Relaxed structures from a DFT study of N(CH3)3 adsorbed on Al/Ni-terminated NiAl(110)

They can include metastable forms and reference structures, such as a clean host or a free molecule. Learned potentials proposed many of the starting structures, and made any amorphous part.

A slab (Al32C3H9NNi32), relaxed in rev-vdW-DF2 with the first 32 atoms held:
77
Lattice="9.9787 0 0 -3.3262 9.408 0 0 0 22.5" pbc="T T F"
Ni 0 0 6
Al 2.495 0 6
Ni 4.989 0 6
Al 7.484 0 6
Al -0.832 2.352 6
Ni 1.663 2.352 6
Al 4.158 2.352 6
Ni 6.652 2.352 6
Ni -1.663 4.704 6
Al 0.832 4.704 6
Ni 3.326 4.704 6
Al 5.821 4.704 6
Al -2.495 7.056 6
Ni 0 7.056 6
Al 2.495 7.056 6
Ni 4.989 7.056 6
Al 0.832 1.176 8.037
Ni 3.326 1.176 8.037
Al 5.821 1.176 8.037
Ni 8.316 1.176 8.037
Ni 0 3.528 8.037
Al 2.495 3.528 8.037
Ni 4.989 3.528 8.037
Al 7.484 3.528 8.037
Al -0.832 5.88 8.037
Ni 1.663 5.88 8.037
Al 4.158 5.88 8.037
Ni 6.653 5.88 8.037
Ni -1.663 8.232 8.037
Al 0.832 8.232 8.037
Ni 3.326 8.232 8.037
Al 5.821 8.232 8.037
Ni 9.977 0.002 10.025
Ni 1.661 2.353 10.026
Ni 6.653 2.352 10.024
Ni -1.663 4.703 10.024
Ni 3.326 4.701 10.024
Ni 0.015 7.077 10.049
Ni 4.992 7.058 10.025
Ni 1.648 9.387 10.049
Al 2.494 0 10.053
Al 7.483 0 10.053
Al 4.158 2.349 10.055
Al -0.831 2.352 10.061
Al 0.831 4.705 10.053
Al 5.821 4.704 10.058
Al -2.491 7.057 10.055
Al 2.495 7.056 10.06
Ni 3.319 1.154 11.971
Ni 8.316 1.171 11.983
Ni 0.005 3.529 11.983
Ni 4.989 3.523 11.979
Ni 1.666 5.886 11.973
Ni 6.658 5.882 11.979
Ni -1.644 8.246 11.971
Ni 3.322 8.228 11.973
Al 5.825 1.174 12.114
Al 2.498 3.525 12.148
Al -0.828 5.877 12.113
Al 4.162 5.877 12.141
Al 5.826 8.23 12.148
Al 0.833 1.175 12.157
Al 7.486 3.527 12.156
Al 0.839 8.227 12.489
N 0.839 8.23 14.712
H 3.421 0.804 14.798
H 2.927 7.909 14.848
H -1.277 8.152 14.802
H 5.197 0.663 14.904
H 1.938 6.427 14.855
H -0.46 6.567 14.906
C 4.246 0.211 15.217
C 1.996 7.461 15.224
C -0.41 7.619 15.219
H 4.191 0.214 16.321
H 1.995 7.467 16.329
H -0.433 7.669 16.323

A slab (Al32C3H9NNi32), relaxed in rev-vdW-DF2 with the first 32 atoms held:
77
Lattice="9.9787 0 0 -3.3262 9.408 0 0 0 22.5" pbc="T T F"
Ni 0 0 6
Al 2.495 0 6
Ni 4.989 0 6
Al 7.484 0 6
Al -0.832 2.352 6
Ni 1.663 2.352 6
Al 4.158 2.352 6
Ni 6.652 2.352 6
Ni -1.663 4.704 6
Al 0.832 4.704 6
Ni 3.326 4.704 6
Al 5.821 4.704 6
Al -2.495 7.056 6
Ni 0 7.056 6
Al 2.495 7.056 6
Ni 4.989 7.056 6
Al 0.832 1.176 8.037
Ni 3.326 1.176 8.037
Al 5.821 1.176 8.037
Ni 8.316 1.176 8.037
Ni 0 3.528 8.037
Al 2.495 3.528 8.037
Ni 4.989 3.528 8.037
Al 7.484 3.528 8.037
Al -0.832 5.88 8.037
Ni 1.663 5.88 8.037
Al 4.158 5.88 8.037
Ni 6.653 5.88 8.037
Ni -1.663 8.232 8.037
Al 0.832 8.232 8.037
Ni 3.326 8.232 8.037
Al 5.821 8.232 8.037
Ni 0 -0.001 10.024
Ni 1.678 2.373 10.049
Ni 6.654 2.354 10.025
Ni 3.311 4.683 10.049
Ni 8.313 4.706 10.025
Ni -0.003 7.058 10.025
Ni 4.99 7.056 10.024
Ni 1.662 9.406 10.024
Al 2.494 0.002 10.053
Al 7.484 0 10.058
Al -0.829 2.353 10.055
Al 4.158 2.352 10.06
Al 0.83 4.705 10.053
Al 5.819 4.705 10.053
Al -2.495 7.056 10.061
Al 2.494 7.053 10.055
Ni 3.329 1.184 11.974
Ni 8.32 1.178 11.979
Ni 0.017 3.542 11.971
Ni 4.984 3.524 11.974
Ni 1.655 5.859 11.97
Ni 6.652 5.875 11.983
Ni -1.659 8.234 11.983
Ni 3.325 8.227 11.98
Al 0.834 1.174 12.112
Al 5.824 1.174 12.142
Al 7.488 3.527 12.148
Al 4.161 5.878 12.115
Al 0.834 8.23 12.148
Al -0.831 5.879 12.156
Al 5.822 8.231 12.156
Al 2.5 3.524 12.489
N 2.494 3.53 14.713
H 0.38 3.412 14.798
H 1.711 5.497 14.792
H 3.625 1.748 14.864
H 1.227 1.843 14.904
H 4.587 3.248 14.851
H 3.489 5.392 14.905
C 3.665 2.784 15.229
C 1.256 2.896 15.217
C 2.546 4.921 15.215
H 3.662 2.795 16.334
H 1.23 2.945 16.321
H 2.486 4.924 16.319

A slab (Al32C3H9NNi32), relaxed in rev-vdW-DF2 with the first 32 atoms held:
77
Lattice="9.9787 0 0 -3.3262 9.408 0 0 0 22.5" pbc="T T F"
Ni 0 0 6
Al 2.495 0 6
Ni 4.989 0 6
Al 7.484 0 6
Al -0.832 2.352 6
Ni 1.663 2.352 6
Al 4.158 2.352 6
Ni 6.652 2.352 6
Ni -1.663 4.704 6
Al 0.832 4.704 6
Ni 3.326 4.704 6
Al 5.821 4.704 6
Al -2.495 7.056 6
Ni 0 7.056 6
Al 2.495 7.056 6
Ni 4.989 7.056 6
Al 0.832 1.176 8.037
Ni 3.326 1.176 8.037
Al 5.821 1.176 8.037
Ni 8.316 1.176 8.037
Ni 0 3.528 8.037
Al 2.495 3.528 8.037
Ni 4.989 3.528 8.037
Al 7.484 3.528 8.037
Al -0.832 5.88 8.037
Ni 1.663 5.88 8.037
Al 4.158 5.88 8.037
Ni 6.653 5.88 8.037
Ni -1.663 8.232 8.037
Al 0.832 8.232 8.037
Ni 3.326 8.232 8.037
Al 5.821 8.232 8.037
Ni 4.989 0 10.024
Ni 9.976 0.002 10.025
Ni 1.662 2.35 10.025
Ni 6.652 2.352 10.024
Ni -1.649 4.726 10.049
Ni 3.328 4.706 10.025
Ni -0.016 7.035 10.049
Ni 4.987 7.058 10.025
Al 7.484 0 10.061
Al -0.833 2.354 10.053
Al 4.157 2.352 10.058
Al 0.831 4.704 10.06
Al 5.824 4.706 10.055
Al -2.496 7.057 10.053
Al 2.493 7.056 10.053
Al -0.832 9.405 10.055
Ni 3.325 1.171 11.979
Ni 8.32 1.178 11.983
Ni 0.002 3.536 11.974
Ni 4.993 3.53 11.979
Ni 1.657 5.876 11.974
Ni 6.67 5.894 11.971
Ni -1.671 8.211 11.971
Ni 3.326 8.227 11.983
Al 0.834 1.174 12.148
Al 2.497 3.526 12.142
Al 7.487 3.526 12.113
Al 4.161 5.879 12.148
Al 0.834 8.23 12.114
Al 5.822 1.175 12.156
Al 5.821 8.232 12.156
Al -0.827 5.877 12.489
N -0.834 5.883 14.713
H 7.027 5.836 14.795
H -1.551 7.876 14.793
H 0.238 4.065 14.861
H 7.82 4.24 14.906
H 1.248 5.533 14.857
H 0.223 7.71 14.905
C 0.31 5.098 15.23
C 7.885 5.292 15.217
C -0.735 7.272 15.216
H 0.304 5.105 16.335
H 7.859 5.345 16.32
H -0.794 7.277 16.319

A slab (Al32C3H9NNi32), relaxed in rev-vdW-DF2 with the first 32 atoms held:
77
Lattice="9.9787 0 0 -3.3262 9.408 0 0 0 22.5" pbc="T T F"
Ni 0 0 6
Al 2.495 0 6
Ni 4.989 0 6
Al 7.484 0 6
Al -0.832 2.352 6
Ni 1.663 2.352 6
Al 4.158 2.352 6
Ni 6.652 2.352 6
Ni -1.663 4.704 6
Al 0.832 4.704 6
Ni 3.326 4.704 6
Al 5.821 4.704 6
Al -2.495 7.056 6
Ni 0 7.056 6
Al 2.495 7.056 6
Ni 4.989 7.056 6
Al 0.832 1.176 8.037
Ni 3.326 1.176 8.037
Al 5.821 1.176 8.037
Ni 8.316 1.176 8.037
Ni 0 3.528 8.037
Al 2.495 3.528 8.037
Ni 4.989 3.528 8.037
Al 7.484 3.528 8.037
Al -0.832 5.88 8.037
Ni 1.663 5.88 8.037
Al 4.158 5.88 8.037
Ni 6.653 5.88 8.037
Ni -1.663 8.232 8.037
Al 0.832 8.232 8.037
Ni 3.326 8.232 8.037
Al 5.821 8.232 8.037
Ni 4.983 0.002 10.018
Ni 9.977 0.001 10.027
Ni 1.67 2.347 10.02
Ni 6.655 2.35 10.038
Ni 3.325 4.705 10.033
Ni 8.312 4.71 10.017
Ni 0.002 7.054 10.03
Ni 4.997 7.052 10.019
Al -0.828 2.352 10.054
Al 4.177 2.378 10.111
Al 0.829 4.704 10.054
Al 5.803 4.677 10.11
Al -2.492 7.059 10.053
Al 2.493 7.059 10.054
Al -0.834 9.404 10.052
Al 4.158 9.405 10.053
Ni 3.306 1.146 11.977
Ni 8.308 1.181 11.979
Ni 0 3.528 11.982
Ni 1.669 5.876 11.984
Ni 6.67 5.909 11.979
Ni -1.663 8.232 11.987
Ni 3.327 8.232 11.981
Al 5.815 1.148 12.112
Al 2.472 3.52 12.11
Al 7.508 3.545 12.107
Al 4.159 5.905 12.104
Al 0.822 1.176 12.158
Ni 4.989 3.528 12.208
Al -0.825 5.88 12.163
Al 0.835 8.225 12.161
Al 5.818 8.241 12.159
N 4.988 3.529 14.732
H 3.918 1.706 14.82
H 5.69 5.517 14.848
H 6.368 1.926 14.886
H 2.912 3.173 14.913
H 7.098 3.556 14.89
H 3.91 5.341 14.89
C 3.864 2.724 15.231
C 6.243 2.959 15.242
C 4.861 4.905 15.231
H 3.878 2.676 16.339
H 4.876 4.924 16.34
H 6.25 2.957 16.352
